Relaxed structures from a DFT study of these cases:
- an O vacancy near the interface of amorphous Al2O3 on amorphous In3GaZn2O8
- an O vacancy with added H near the interface of amorphous Al2O3 on amorphous In3GaZn2O8

They can include metastable forms and reference structures, such as a clean host or a free molecule. Learned potentials proposed many of the starting structures, and made any amorphous part.

A periodic cell (Al52Ga10HIn30O157Zn20, charge +1), relaxed in r2SCAN:
270
Lattice="11 0 0 0 11 0 0 0 26.1985" pbc="T T T"
O 0.328 10.069 0.219
O 7.537 9.472 0.26
In 8.244 3.508 0.396
In 2.561 3.748 0.642
O 5.548 7.162 0.627
Zn 6.909 0.233 0.795
Zn 3.586 0.344 0.768
O 9.244 5.168 1.007
Ga 5.738 5.272 1.04
In 3.473 7.452 1.096
In 9.394 9.106 1.09
O 5.98 3.193 1.151
O 1.321 7.734 1.167
O 3.863 5.215 1.424
In 0.099 6.03 1.42
Zn 0.055 2.433 1.62
O 9.189 2.235 1.716
O 3.28 9.674 1.732
O 3.304 2.04 1.918
Zn 1.345 9.713 1.957
O 1.055 3.977 2.283
O 5.859 0.113 2.439
O 9.454 7.49 2.427
O 0.877 0.801 2.565
O 8.878 10.511 2.599
O 6.55 5.626 2.746
Zn 8.485 5.713 2.707
In 5.344 2.126 2.794
O 3.965 7.261 3.159
Zn 4.138 5.182 3.419
Ga 10.354 0.109 3.506
Ga 2.351 1.546 3.474
Zn 8.888 2.738 3.533
In 4.316 9.46 3.546
O 0.579 6.513 3.633
O 0.264 9.448 3.65
O 7.18 1.976 3.935
O 9.468 4.509 4.024
Ga 10.213 7.747 4.136
In 7.299 10.707 4.142
O 4.717 3.519 4.225
O 6.181 8.936 4.207
O 3.55 0.36 4.269
In 0.669 4.435 4.327
Zn 2.328 7.121 4.259
In 6.46 6.896 4.525
O 10.059 1.508 4.62
O 2.672 5.293 4.834
O 1.792 2.567 4.912
O 8.569 7.144 5.04
O 2.973 8.7 5.207
Zn 1.219 9.5 5.372
In 6.35 2.873 5.631
O 6.893 4.979 5.643
O 8.84 10.17 5.63
O 10.877 8.116 5.93
Zn 4.343 0.505 6.011
O 6.374 0.509 5.973
In 8.984 5.002 6.065
In 3.182 3.872 6.176
O 0.128 4.818 6.336
O 5.255 6.952 6.25
In 9.194 1.066 6.488
Zn 1.238 1.575 6.557
O 4.547 2.358 6.631
O 8.165 2.96 6.785
In 8.89 8.41 6.872
O 1.326 10.64 6.884
Zn 0.414 6.561 7.056
In 3.908 8.197 7.073
Zn 5.924 5.478 7.266
O 4.367 10.249 7.53
O 10.685 1.864 7.608
O 9.396 6.436 7.672
O 2.157 2.856 7.775
O 1.829 7.738 7.881
O 4.209 4.744 8.002
In 6.501 10.742 7.952
O 7.237 8.758 8.118
Ga 0.978 9.446 8.204
O 8.386 0.574 8.397
In 4.046 2.555 8.708
O 10.231 9.198 8.808
O 5.96 1.669 8.941
In 7.761 2.77 8.888
O 6.85 4.839 8.897
In 0.392 3.07 9.096
O 4.433 8.004 9.22
Zn 8.652 5.611 9.252
In 3.976 10.105 9.641
O 9.445 3.846 9.723
Zn 2.302 7.507 9.824
O 1.888 9.642 9.85
In 4.866 5.296 9.936
O 3.314 1.038 10
In 9.376 0.108 10.138
In 6.555 8.216 10.056
O 5.998 10.259 10.216
Ga 10.151 8.089 10.348
O 1.789 3.872 10.412
O 8.515 7.21 10.428
O 10.949 1.391 10.472
Zn 1.571 0.483 10.582
O 0.527 6.949 10.622
O 4.642 3.346 10.651
Zn 6.003 1.297 10.924
O 7.984 1.622 10.888
O 3.22 6.33 11.034
O 6.068 6.439 11.213
Ga 3.058 3.094 11.54
O 9.871 9.555 11.511
In 9.233 2.938 11.869
In 1.34 5.427 11.895
Zn 7.96 6.338 12.143
O 2.217 1.538 12.373
O 10.871 3.956 12.452
In 4.529 7.093 12.494
O 7.981 4.514 12.621
H 2.985 1.03 12.709
O 5.149 1.227 12.68
O 5.924 8.633 12.672
O 2.937 4.317 12.878
Zn 5.045 10.319 13.07
O 10.003 1.408 13.306
Ga 9.919 9.022 13.299
O 8.598 7.687 13.412
In 2.529 9.437 13.523
Ga 0.785 1.471 13.669
O 0.609 8.428 13.747
O 0.773 5.726 13.994
O 3.312 7.383 14.037
Ga 5.846 2.039 14.176
O 5.644 3.893 14.21
Al 10.92 4.233 14.181
Al 7.495 4.198 14.291
O 7.658 2.388 14.422
Zn 3.81 4.455 14.497
In 7.05 8.56 14.531
O 1.329 10.983 14.522
O 6.258 10.495 14.667
O 0.948 2.925 14.758
O 9.365 9.958 14.812
Al 0.716 7.138 14.96
O 9.4 4.468 15.059
In 9.099 1.086 15.227
O 7.244 5.701 15.34
O 2.988 9.333 15.679
O 10.139 7.273 15.828
O 5.203 1.594 15.916
Al 3.579 7.619 15.886
O 5.576 7.691 15.911
O 4.015 5.771 15.983
Al 8.928 5.969 15.963
O 1.859 6.866 16.242
Al 1.786 10.516 16.209
Al 6.09 0.085 16.307
O 2.989 3.533 16.295
Al 9.709 8.979 16.296
Al 5.745 5.87 16.408
Al 1.203 2.639 16.541
O 8.016 8.503 16.582
O 10.363 2.068 16.677
Al 2.321 5.194 16.734
O 7.778 0.408 16.787
O 2.037 1.126 16.857
O 0.246 9.728 16.908
Al 4.519 2.876 16.975
O 0.609 4.328 17.03
O 5.722 4.183 17.219
Al 9.755 3.596 17.387
O 5.44 9.855 17.384
O 8.857 5.176 17.541
Al 6.496 8.298 17.473
O 8.021 2.89 17.816
O 3.815 7.755 17.869
O 6.589 6.436 17.955
Al 7.241 4.456 18.121
O 2.558 10.256 18.21
Al 7.879 1.237 18.347
Al 4.048 9.408 18.361
O 4.171 2.034 18.456
O 2.506 5.306 18.478
Al 0.798 9.633 18.65
Al 2.505 1.121 18.703
O 1.394 2.583 18.762
Al 2.666 6.973 18.963
Al 1.063 4.383 19.113
O 6.428 0.626 19.161
O 10.173 3.511 19.184
O 1.286 8.017 19.157
O 6.787 8.581 19.23
O 10.111 9.114 19.259
O 9.294 0.899 19.358
O 0.758 0.224 19.543
Al 10.851 1.863 19.529
O 10.998 5.775 19.456
Al 7.171 6.851 19.685
O 7.464 4.763 19.869
Al 10.624 7.465 19.912
Al 5.033 1.571 19.975
Al 9.392 5.065 19.963
O 8.88 6.839 20.038
O 4.492 9.385 20.145
Al 6.339 10.023 20.292
Al 9.439 10.37 20.262
O 3.305 0.903 20.404
O 3.384 6.809 20.56
O 1.798 4.322 20.905
O 5.889 6.425 20.86
O 5.874 2.866 20.962
O 7.931 10.24 21.072
O 0.411 1.921 21.263
Al 6.096 4.67 21.315
Al 4.784 7.795 21.303
O 5.527 0.397 21.388
Al 0.921 0.206 21.454
O 2.04 9.838 21.547
Al 3.752 10.507 21.488
O 9.796 4.657 21.639
Al 2.9 5.515 21.648
O 0.109 7.453 21.628
O 10.377 10.423 21.734
O 6.129 8.813 21.968
Al 1.333 3.107 22.098
O 4.324 4.599 22.207
Al 6.468 1.709 22.296
Al 1.661 8.171 22.394
Al 0.069 5.775 22.532
O 3.585 8.289 22.593
O 8.133 2.295 22.686
Al 7.52 9.588 22.659
O 7.144 4.868 22.824
O 1.844 6.319 22.81
O 2.729 2.426 23.008
Al 8.775 4.088 22.973
O 0.601 4.059 23.338
O 3.942 10.925 23.3
O 0.976 0.433 23.432
Al 10.415 10.011 23.431
Al 4.107 3.418 23.514
O 8.941 8.91 23.477
O 6.997 0.094 23.575
O 5.552 2.402 23.686
O 9.791 5.898 23.788
Al 2.61 0.871 23.883
O 0.706 8.818 23.868
O 4.959 6.435 24.095
Al 6.512 5.766 24.235
Al 4.098 7.906 24.217
Al 8.492 1.485 24.254
Al 5.373 10.801 24.349
Al 9.207 7.39 24.429
O 9.794 0.321 24.576
O 9.302 3.361 24.6
O 7.511 7.118 24.847
O 5.342 9.098 24.825
Al 0.029 3.862 24.969
O 3.98 3.396 25.3
Al 0.49 0.612 25.367
O 2.773 8.043 25.353
O 2.311 0.626 25.562
Al 5.656 2.59 25.59
O 6.565 4.603 25.573
Al 0.981 8.411 25.629
O 7.426 1.781 25.657
O 5.154 0.765 25.832
O 10.226 7.769 25.815
Al 6.51 8.214 25.831
O 0.42 2.338 25.862
O 0.998 4.954 25.974

A periodic cell (Al52Ga10HIn30O157Zn20, charge +3), relaxed in r2SCAN:
270
Lattice="11 0 0 0 11 0 0 0 26.1985" pbc="T T T"
O 0.313 10.067 0.234
O 7.533 9.483 0.261
In 8.244 3.508 0.397
In 2.574 3.786 0.62
O 5.555 7.172 0.604
Zn 6.87 0.233 0.765
Zn 3.576 0.365 0.767
O 9.253 5.16 1.016
Ga 5.751 5.292 1.017
O 5.997 3.225 1.13
In 3.492 7.472 1.087
In 9.389 9.107 1.071
O 1.337 7.743 1.173
O 3.876 5.239 1.414
In 0.098 6.055 1.403
Zn 0.074 2.521 1.584
O 9.224 2.228 1.705
O 3.284 9.685 1.721
O 3.307 2.075 1.907
Zn 1.355 9.7 1.955
O 1.075 4.038 2.287
O 5.822 0.145 2.426
O 9.457 7.509 2.431
O 0.883 0.862 2.497
O 8.872 10.493 2.616
O 6.554 5.649 2.738
Zn 8.485 5.733 2.695
In 5.346 2.17 2.756
O 3.989 7.287 3.16
Ga 10.382 0.17 3.387
Ga 2.33 1.598 3.448
Zn 4.144 5.21 3.402
Zn 8.92 2.776 3.509
In 4.315 9.499 3.532
O 0.577 6.566 3.656
O 0.271 9.506 3.663
O 7.202 2.043 3.859
O 9.485 4.538 4.024
Ga 10.214 7.795 4.136
In 7.284 10.763 4.075
O 4.697 3.535 4.205
Zn 2.332 7.161 4.218
O 6.183 8.977 4.188
O 3.406 0.331 4.272
In 0.678 4.494 4.327
In 6.463 6.941 4.493
O 10.046 1.472 4.596
O 2.688 5.346 4.84
O 1.774 2.606 4.909
O 8.572 7.185 5.055
O 2.971 8.708 5.21
Zn 1.239 9.561 5.384
In 6.34 2.905 5.563
O 6.892 5.001 5.612
O 6.22 0.614 5.769
O 10.844 8.214 5.948
O 8.533 10.236 5.875
Zn 4.231 0.558 5.974
In 8.98 5.043 6.047
In 3.167 3.907 6.16
O 0.125 4.883 6.344
O 5.396 7.058 6.315
In 9.256 1.126 6.476
Zn 1.29 1.596 6.561
O 4.524 2.397 6.61
O 8.158 2.971 6.752
In 8.869 8.409 6.905
O 1.427 10.67 6.932
Zn 0.412 6.636 7.034
In 3.91 8.204 7.036
Zn 5.947 5.483 7.239
O 4.476 10.254 7.458
O 10.737 1.861 7.616
In 6.632 10.758 7.604
O 9.373 6.466 7.695
O 2.16 2.906 7.796
O 1.828 7.806 7.895
O 4.224 4.77 7.972
O 7.29 8.894 8.277
Ga 1.013 9.52 8.274
O 8.394 0.653 8.391
In 4.065 2.554 8.667
O 5.957 1.554 8.862
In 7.752 2.75 8.854
O 6.847 4.796 8.884
O 10.256 9.268 8.856
In 0.4 3.094 9.099
O 4.465 8.061 9.184
Zn 8.642 5.588 9.253
In 4.05 10.144 9.526
O 9.439 3.823 9.721
Zn 2.283 7.569 9.816
O 3.396 1.028 9.944
In 4.864 5.27 9.887
O 1.958 9.69 9.933
In 9.399 0.113 10.101
In 6.485 8.194 10.067
O 1.788 3.926 10.431
O 8.467 7.199 10.425
Ga 10.087 8.111 10.353
O 10.969 1.399 10.476
O 0.495 7.015 10.643
Zn 1.671 0.619 10.652
O 4.654 3.3 10.658
Zn 5.958 1.376 10.823
O 5.822 10.172 10.766
O 7.942 1.591 10.92
O 3.177 6.34 10.937
O 6.021 6.397 11.208
O 9.786 9.564 11.528
Ga 3.039 3.177 11.575
In 9.255 2.897 11.853
In 1.278 5.473 11.859
Zn 7.914 6.298 12.12
O 2.39 1.598 12.369
O 10.876 3.961 12.436
O 7.952 4.47 12.579
In 4.422 6.658 12.589
H 4.099 1.248 12.706
O 5.092 1.16 12.753
O 3.179 4.579 12.824
Zn 5.676 10.2 12.754
O 5.663 8.325 12.962
O 10.123 1.413 13.32
Ga 9.812 9.017 13.297
O 8.516 7.678 13.39
Ga 0.949 1.509 13.556
O 0.491 8.355 13.757
In 2.347 9.298 13.764
O 0.801 5.676 13.998
O 3.192 7.467 13.989
O 5.635 3.811 14.22
Al 10.921 4.188 14.175
Ga 5.892 1.984 14.295
Al 7.507 4.165 14.257
O 7.691 2.336 14.37
O 1.491 10.992 14.482
Zn 3.754 4.248 14.579
In 6.98 8.396 14.614
O 6.39 10.488 14.59
O 1.024 2.92 14.728
O 9.414 9.952 14.837
O 9.368 4.458 14.987
Al 0.64 7.061 14.987
In 9.16 1.06 15.207
O 7.204 5.683 15.31
O 3.038 9.331 15.741
O 10.085 7.239 15.841
O 3.982 5.76 15.917
Al 8.895 5.918 15.948
O 5.218 1.512 15.967
Al 3.567 7.595 15.958
O 5.528 7.64 15.979
O 1.835 6.874 16.238
Al 6.157 0.003 16.284
O 3.016 3.51 16.308
Al 9.698 8.967 16.322
Al 1.843 10.516 16.31
Al 5.712 5.822 16.422
Al 1.19 2.637 16.532
O 10.373 2.078 16.648
O 7.988 8.491 16.585
Al 2.285 5.186 16.734
O 7.82 0.381 16.777
O 2.039 1.143 16.861
O 0.27 9.712 16.897
Al 4.524 2.819 17.022
O 0.607 4.33 16.965
O 5.708 4.146 17.216
Al 9.739 3.561 17.416
O 5.453 9.81 17.361
O 8.836 5.129 17.51
Al 6.489 8.249 17.516
O 8.007 2.854 17.82
O 3.793 7.74 17.886
O 6.584 6.387 17.961
Al 7.232 4.424 18.135
O 2.564 10.247 18.181
Al 7.871 1.2 18.354
Al 4.061 9.397 18.373
O 4.152 2.007 18.495
O 2.499 5.298 18.47
Al 2.485 1.117 18.748
Al 0.79 9.619 18.665
O 1.383 2.592 18.756
Al 2.659 6.957 18.997
O 6.417 0.585 19.155
O 10.164 3.497 19.189
Al 1.082 4.375 19.162
O 1.282 8.006 19.162
O 6.78 8.54 19.25
O 10.104 9.105 19.245
O 9.3 0.877 19.351
O 10.998 5.757 19.448
O 0.78 0.229 19.523
Al 10.844 1.854 19.542
Al 7.171 6.808 19.707
O 7.472 4.743 19.873
Al 10.62 7.448 19.916
Al 5.028 1.532 20.005
Al 9.394 5.049 19.984
O 8.883 6.82 20.031
O 4.49 9.364 20.142
Al 6.334 9.99 20.316
Al 9.43 10.352 20.266
O 3.291 0.869 20.43
O 3.388 6.788 20.578
O 1.808 4.314 20.916
O 5.884 6.39 20.866
O 5.88 2.835 20.965
O 7.929 10.227 21.077
O 0.415 1.916 21.258
Al 6.087 4.638 21.331
Al 4.795 7.764 21.324
O 5.526 0.366 21.396
Al 0.928 0.201 21.461
O 2.017 9.812 21.527
Al 3.738 10.454 21.512
O 9.805 4.646 21.649
O 0.106 7.435 21.627
Al 2.908 5.504 21.677
O 10.38 10.418 21.723
O 6.142 8.792 21.963
Al 1.334 3.096 22.109
O 4.328 4.575 22.212
Al 6.482 1.677 22.304
Al 1.652 8.167 22.397
Al 0.075 5.77 22.546
O 3.589 8.325 22.58
O 8.142 2.287 22.684
Al 7.523 9.579 22.672
O 7.149 4.858 22.819
O 1.853 6.326 22.821
O 2.724 2.414 23.014
Al 8.771 4.076 22.974
O 0.614 4.066 23.336
O 3.929 10.919 23.307
O 0.972 0.423 23.417
Al 10.422 10.023 23.43
Al 4.109 3.392 23.51
O 8.953 8.915 23.483
O 6.994 0.092 23.569
O 5.554 2.381 23.682
O 9.802 5.889 23.803
Al 2.598 0.861 23.887
O 0.702 8.817 23.87
O 4.975 6.47 24.034
Al 6.517 5.782 24.215
Al 4.103 7.931 24.207
Al 8.511 1.501 24.262
Al 5.368 10.819 24.345
Al 9.221 7.389 24.427
O 9.801 0.327 24.584
O 9.305 3.357 24.6
O 7.52 7.13 24.835
O 5.347 9.116 24.819
Al 0.028 3.883 24.962
O 3.99 3.406 25.292
O 2.779 8.05 25.346
Al 0.481 0.619 25.389
O 2.296 0.611 25.564
Al 5.666 2.606 25.575
O 6.571 4.62 25.552
Al 0.988 8.413 25.627
O 7.427 1.786 25.654
O 5.148 0.781 25.831
O 0.438 2.359 25.843
O 10.238 7.754 25.824
Al 6.517 8.226 25.813
O 0.999 4.973 25.968

A periodic cell (Al52Ga10HIn30O157Zn20, charge +3), relaxed in r2SCAN:
270
Lattice="11 0 0 0 11 0 0 0 26.1985" pbc="T T T"
O 0.308 10.08 0.223
O 7.528 9.487 0.255
In 8.228 3.519 0.403
In 2.573 3.776 0.64
O 5.532 7.177 0.595
Zn 6.886 0.245 0.767
Zn 3.571 0.377 0.774
O 9.278 5.164 0.97
Ga 5.741 5.296 1.012
O 5.993 3.219 1.134
In 3.474 7.476 1.084
In 9.392 9.115 1.063
O 1.326 7.758 1.158
O 3.873 5.234 1.429
In 0.118 6.05 1.402
Zn 0.066 2.489 1.606
O 9.206 2.244 1.703
O 3.287 9.691 1.717
O 3.316 2.068 1.931
Zn 1.356 9.724 1.946
O 1.081 4.011 2.282
O 5.844 0.149 2.425
O 9.488 7.501 2.4
O 0.899 0.85 2.532
O 8.9 10.515 2.591
O 6.592 5.642 2.694
Zn 8.526 5.716 2.669
In 5.36 2.164 2.774
O 3.999 7.289 3.148
Ga 10.385 0.157 3.444
Zn 4.145 5.197 3.416
Ga 2.353 1.578 3.482
Zn 8.919 2.776 3.515
In 4.348 9.498 3.514
O 0.609 6.549 3.628
O 0.289 9.495 3.649
O 7.211 2.016 3.891
O 9.516 4.539 4.001
Ga 10.252 7.787 4.105
O 6.226 8.971 4.132
In 7.323 10.752 4.087
O 4.719 3.527 4.235
Zn 2.356 7.146 4.223
O 3.475 0.334 4.29
In 0.708 4.473 4.325
In 6.513 6.935 4.429
O 10.091 1.528 4.592
O 2.703 5.324 4.843
O 1.82 2.594 4.952
O 8.612 7.188 5.01
O 2.994 8.709 5.204
Zn 1.259 9.56 5.366
O 6.951 4.986 5.548
In 6.372 2.896 5.59
O 8.751 10.25 5.711
O 6.293 0.546 5.845
O 10.898 8.188 5.92
Zn 4.292 0.525 6.006
In 9.017 5.036 6.034
In 3.215 3.877 6.176
O 5.441 7.047 6.215
O 0.155 4.862 6.329
In 9.294 1.141 6.478
Zn 1.309 1.625 6.631
O 4.588 2.359 6.658
O 8.175 2.979 6.774
In 8.91 8.436 6.819
O 1.393 10.689 6.9
Zn 0.433 6.616 7.009
In 3.957 8.15 6.99
Zn 6.024 5.501 7.176
O 4.465 10.223 7.53
O 10.733 1.991 7.621
O 9.414 6.488 7.659
In 6.623 10.791 7.739
O 4.257 4.821 7.839
O 2.257 2.83 7.915
O 1.843 7.778 7.884
O 7.366 8.896 8.18
Ga 1.054 9.517 8.233
O 8.445 0.648 8.38
In 4.187 2.608 8.723
O 6.882 4.858 8.831
In 7.81 2.808 8.883
O 10.32 9.302 8.876
O 6.02 1.576 8.985
O 4.664 7.846 9.042
In 0.453 3.118 9.174
Zn 8.693 5.602 9.219
In 4.098 9.915 9.57
In 4.763 5.575 9.728
O 9.473 3.881 9.812
Zn 2.054 7.498 9.818
O 2.039 9.64 9.858
In 6.625 8.137 9.985
In 9.554 0.201 10.079
O 3.555 0.904 10.154
O 1.634 4.28 10.43
O 8.497 7.177 10.421
Ga 10.038 8.191 10.377
O 0.165 1.4 10.453
O 4.523 3.617 10.523
O 5.914 10.049 10.623
O 8.122 1.656 10.849
O 0.404 7.1 10.815
Zn 1.728 0.402 10.95
Zn 6.284 1.094 10.883
O 3.167 6.52 10.923
H 3.89 1.175 11.034
O 6.032 6.427 11.213
Ga 2.995 3.557 11.512
O 9.665 9.617 11.523
In 9.206 3.008 11.972
In 1.084 5.546 12.04
O 2.394 2.033 12.226
Zn 7.863 6.364 12.156
O 5.339 1.096 12.579
In 4.402 6.704 12.577
O 10.939 3.818 12.707
O 8.003 4.569 12.724
Zn 5.568 10.229 12.807
O 1.322 10.818 12.798
O 3.151 4.844 12.871
O 5.625 8.381 12.962
Ga 0.82 1.717 13.132
O 9.992 1.373 13.237
Ga 9.83 9.108 13.299
O 8.525 7.742 13.407
In 2.281 9.305 13.616
O 0.433 8.36 13.87
O 3.181 7.526 14.001
Ga 5.87 1.926 14.135
O 0.7 5.677 14.118
O 5.609 3.782 14.197
Al 7.445 4.148 14.342
O 7.665 2.345 14.396
Al 0.005 4.119 14.544
Zn 3.754 4.199 14.536
In 6.958 8.411 14.599
O 6.415 10.454 14.633
O 1.002 2.636 14.721
O 9.476 9.992 14.889
Al 0.582 7.09 15.077
In 9.155 1.081 15.181
O 9.329 4.346 15.244
O 7.178 5.676 15.369
O 2.925 9.423 15.619
O 5.231 1.516 15.894
O 3.941 5.76 15.894
O 10.043 7.233 15.948
Al 3.526 7.618 15.876
Al 8.844 5.93 16.048
O 5.489 7.653 15.968
Al 6.158 0.024 16.276
O 3.015 3.467 16.27
O 1.827 6.918 16.27
Al 5.653 5.837 16.435
Al 9.664 8.978 16.351
Al 1.201 2.551 16.509
O 0.601 4.331 16.543
O 7.959 8.498 16.597
Al 1.882 10.357 16.605
O 10.357 2.034 16.709
Al 2.279 5.174 16.65
O 7.821 0.381 16.79
O 2.031 1.039 16.816
Al 4.533 2.789 16.961
O 0.257 9.674 16.99
O 5.66 4.158 17.226
Al 9.638 3.564 17.291
O 5.418 9.83 17.358
Al 6.457 8.265 17.501
O 8.802 5.167 17.63
O 7.955 2.871 17.799
O 3.745 7.759 17.854
O 6.527 6.406 17.973
Al 7.171 4.432 18.155
Al 7.851 1.212 18.344
O 2.574 10.2 18.273
O 2.388 5.279 18.405
Al 4.093 9.369 18.42
O 4.15 1.98 18.452
O 1.382 2.627 18.626
Al 2.488 1.138 18.75
Al 0.726 9.607 18.784
Al 2.601 6.942 18.942
O 10.189 3.525 19.083
O 6.407 0.594 19.165
Al 1.066 4.369 19.241
O 1.234 7.992 19.196
O 6.733 8.56 19.247
O 10.062 9.127 19.327
O 9.271 0.906 19.363
O 0.775 0.269 19.491
Al 10.82 1.869 19.455
O 10.989 5.762 19.474
Al 7.13 6.828 19.706
O 7.424 4.737 19.886
Al 9.355 5.048 19.911
Al 10.568 7.445 19.946
Al 5.02 1.547 19.994
O 8.845 6.822 20.007
O 4.467 9.37 20.172
Al 6.309 10.004 20.334
Al 9.381 10.401 20.304
O 3.268 0.907 20.426
O 3.367 6.776 20.522
O 1.826 4.295 20.914
O 5.858 6.403 20.872
O 5.855 2.84 20.968
O 7.89 10.246 21.106
O 0.418 1.966 21.183
Al 6.072 4.645 21.332
Al 4.761 7.769 21.316
O 5.489 0.377 21.393
Al 0.908 0.255 21.474
O 1.983 9.84 21.502
Al 3.711 10.487 21.512
O 9.778 4.648 21.596
Al 2.9 5.52 21.662
O 0.044 7.466 21.653
O 10.356 10.482 21.735
O 6.11 8.792 21.969
Al 1.316 3.1 22.121
O 4.315 4.596 22.209
Al 6.464 1.68 22.315
Al 1.617 8.187 22.388
Al 0.03 5.776 22.521
O 3.545 8.31 22.568
O 8.126 2.299 22.68
Al 7.479 9.583 22.693
O 7.129 4.868 22.818
O 1.809 6.33 22.778
O 2.72 2.451 23.02
Al 8.765 4.109 22.96
O 0.568 4.074 23.326
O 3.903 10.925 23.306
O 0.973 0.498 23.389
Al 10.383 10.03 23.428
Al 4.105 3.425 23.52
O 8.927 8.922 23.476
O 6.951 0.098 23.563
O 5.539 2.399 23.685
O 9.74 5.884 23.763
Al 2.597 0.9 23.894
O 0.698 8.867 23.858
O 4.949 6.468 24.03
Al 6.496 5.787 24.214
Al 4.082 7.932 24.198
Al 8.529 1.554 24.265
Al 9.191 7.39 24.417
Al 5.342 10.823 24.351
O 9.796 0.344 24.573
O 9.295 3.362 24.591
O 7.493 7.14 24.83
O 5.327 9.117 24.812
Al 0.02 3.882 24.972
O 3.981 3.412 25.302
O 2.76 8.052 25.333
Al 0.474 0.629 25.385
O 2.287 0.623 25.563
O 7.422 1.793 25.647
Al 5.657 2.605 25.579
O 6.555 4.625 25.551
Al 0.976 8.431 25.616
O 5.137 0.787 25.831
O 10.232 7.769 25.787
Al 6.499 8.236 25.817
O 0.418 2.359 25.852
O 1.011 4.971 25.958
